Relaxed crystal structures

AgAl3 (Pm-3m), relaxed in r2SCAN:
{"group": "Pm-3m", "cell": {"a": 4.04}, "sites": [["Ag", "1a", 0, 0, 0], ["Al", "3c", 0, 0.5, 0.5]]}

AgZn3 (P63/mmc), relaxed in r2SCAN:
{"group": "P6_3/mmc", "cell": {"a": 5.579, "c": 4.387}, "sites": [["Ag", "2c", "1/3", "2/3", 0.25], ["Zn", "6h", 0.836, 0.672, 0.25]]}

AgGa3 (R-3m), relaxed in r2SCAN:
{"group": "R-3m", "cell": {"a": 3.126, "c": 24.704}, "sites": [["Ag", "3a", 0, 0, 0], ["Ga", "3b", 0, 0, 0.5], ["Ga", "6c", 0, 0, 0.249]]}

AgZn3 (R-3m), relaxed in r2SCAN:
{"group": "R-3m", "cell": {"a": 2.812, "c": 26.365}, "sites": [["Ag", "3a", 0, 0, 0], ["Zn", "3b", 0, 0, 0.5], ["Zn", "6c", 0, 0, 0.2478]]}

AgHg3 (P-6m2), relaxed in r2SCAN:
{"group": "P-6m2", "cell": {"a": 3.287, "c": 9.532}, "sites": [["Ag", "1a", 0, 0, 0], ["Hg", "2h", "1/3", "2/3", 0.2348], ["Hg", "1b", 0, 0, 0.5]]}

AgHg3 (P-6m2), relaxed in LDA:
{"group": "P-6m2", "cell": {"a": 3.138, "c": 9.299}, "sites": [["Ag", "1a", 0, 0, 0], ["Hg", "2h", "1/3", "2/3", 0.2367], ["Hg", "1b", 0, 0, 0.5]]}

AgZn3 (Pmmn), relaxed in r2SCAN:
{"group": "Pmmn", "origin": 2, "cell": {"a": 5.573, "b": 4.383, "c": 4.842}, "sites": [["Ag", "2a", 0.25, 0.25, 0.6569], ["Zn", "2b", 0.25, 0.75, 0.32], ["Zn", "4f", 0.0018, 0.25, 0.1617]]}

AgZn3 (P-4m2), relaxed in r2SCAN:
{"group": "P-4m2", "cell": {"a": 5.016, "c": 7.08}, "sites": [["Zn", "1a", 0, 0, 0], ["Ag", "1c", 0.5, 0.5, 0.5], ["Ag", "2g", 0, 0.5, 0.2465], ["Zn", "4j", 0.2499, 0, 0.375], ["Zn", "4k", 0.2502, 0.5, 0.8748]]}

AgZn3 (Pmm2), relaxed in r2SCAN:
{"group": "Pmm2", "cell": {"a": 2.83, "b": 4.357, "c": 4.818}, "sites": [["Ag", "1a", 0, 0, 0], ["Zn", "1c", 0.5, 0, 0.4975], ["Zn", "1b", 0, 0.5, 0.3383], ["Zn", "1d", 0.5, 0.5, 0.8252]]}
